Relaxed structures: Fm-3m NaBr(100) on F-43m AlSb(110)

3 cells of NaBr(100) on 2 of AlSb(110), with [011] along [1-10]; the film is strained by +4.7% and −1.3% in the plane and −0.5% along its normal. The learned potential PET-MAD placed the film on the substrate, for up to three pairs of terminations. DFT then relaxed up to 6 Å on each side of the interface, with the rest of the substrate held and the rest of the film rigid, and the same atoms of each slab alone.

The interface (22 Al, 21 Br, 21 Na and 22 Sb atoms), relaxed in r2SCAN+rVV10:
86
Lattice="4.3594 0 0 0 12.3304 0 0 0 56" pbc="T T F"
Sb 2.175 1.735 6.546
Sb 2.175 7.9 6.546
Al 4.353 0.486 7.356
Al 4.353 6.652 7.356
Al 2.182 3.056 8.874
Al 2.182 9.221 8.874
Sb 0.002 4.606 9.013
Sb 0.002 10.772 9.013
Sb 2.181 1.57 11.127
Sb 2.181 7.736 11.127
Al 4.359 0.02 11.172
Al 4.359 6.186 11.172
Al 2.18 3.083 13.329
Sb 0 4.624 13.329
Al 2.18 9.248 13.329
Sb 0 10.789 13.329
Al 0 0 15.509
Sb 2.18 1.541 15.509
Al 0 6.165 15.509
Sb 2.18 7.707 15.509
Al 2.18 3.083 17.689
Sb 0 4.624 17.689
Al 2.18 9.248 17.689
Sb 0 10.789 17.689
Al 0 0 19.869
Sb 2.18 1.541 19.869
Al 0 6.165 19.869
Sb 2.18 7.707 19.869
Al 2.18 3.083 22.048
Sb 0 4.624 22.048
Al 2.18 9.248 22.048
Sb 0 10.789 22.048
Al 4.357 0.027 24.189
Sb 2.177 1.569 24.238
Sb 2.177 7.685 24.217
Al 4.357 6.135 24.263
Sb 4.355 10.732 26.312
Al 2.176 9.195 26.415
Al 2.176 3.077 26.455
Sb 4.355 4.623 26.496
Al 4.354 0.394 27.995
Al 4.355 6.419 28.5
Sb 2.175 1.659 28.749
Sb 2.175 7.903 28.689
Br 4.356 5.414 30.878
Na 2.177 3.378 31.509
Na 2.182 8.001 31.737
Br 0.001 9.891 31.878
Na 2.179 11.883 31.863
Br 4.358 1.511 32.02
Br 2.179 3.694 34.647
Br 2.179 7.663 34.647
Na 0 9.828 34.736
Na 0.002 1.563 34.799
Na 4.359 5.647 34.769
Br 2.18 11.833 34.826
Br 0 1.566 37.675
Na 2.18 3.621 37.675
Br 0 5.676 37.675
Na 2.18 7.731 37.675
Br 0 9.786 37.675
Na 2.18 11.841 37.675
Na 0 1.566 40.606
Br 2.18 3.621 40.606
Na 0 5.676 40.606
Br 2.18 7.731 40.606
Na 0 9.786 40.606
Br 2.18 11.841 40.606
Br 0 1.566 43.537
Na 2.18 3.621 43.537
Br 0 5.676 43.537
Na 2.18 7.731 43.537
Br 0 9.786 43.537
Na 2.18 11.841 43.537
Na 0.011 1.569 46.492
Br 2.179 3.617 46.452
Na 0.011 5.679 46.492
Br 2.179 7.728 46.452
Na 0.011 9.789 46.492
Br 2.179 11.838 46.452
Na 2.183 3.618 49.335
Na 2.183 7.728 49.335
Na 2.183 11.838 49.335
Br 0.001 1.56 49.459
Br 0.001 5.67 49.459
Br 0.001 9.781 49.459

The strained slab of Fm-3m NaBr(100) alone (21 Br and 21 Na atoms), relaxed in r2SCAN+rVV10:
42
Lattice="4.3594 0 0 0 12.3304 0 0 0 30.72" pbc="T T F"
Br 0.001 1.546 6.523
Br 0 5.662 6.51
Br 0.002 9.77 6.512
Na 2.184 3.611 6.637
Na 2.181 7.718 6.632
Na 2.181 11.824 6.641
Na 0.004 1.546 9.471
Br 2.178 3.605 9.511
Na 0 5.658 9.465
Br 2.18 7.711 9.509
Na 0 9.767 9.47
Br 2.179 11.819 9.516
Br 4.358 1.55 12.425
Na 2.178 3.605 12.425
Br 4.358 5.66 12.425
Na 2.178 7.715 12.425
Br 4.358 9.77 12.425
Na 2.178 11.825 12.425
Na 4.358 1.55 15.357
Br 2.178 3.605 15.357
Na 4.358 5.66 15.357
Br 2.178 7.715 15.357
Na 4.358 9.77 15.357
Br 2.178 11.825 15.357
Br 4.358 1.55 18.288
Na 2.178 3.605 18.288
Br 4.358 5.66 18.288
Na 2.178 7.715 18.288
Br 4.358 9.77 18.288
Na 2.178 11.825 18.288
Na 0.009 1.553 21.242
Br 2.178 3.601 21.203
Na 0.009 5.663 21.242
Br 2.178 7.712 21.203
Na 0.009 9.773 21.242
Br 2.178 11.822 21.203
Na 2.181 3.602 24.085
Na 2.181 7.712 24.085
Na 2.181 11.822 24.085
Br 0 1.544 24.21
Br 0 5.654 24.21
Br 0 9.765 24.21
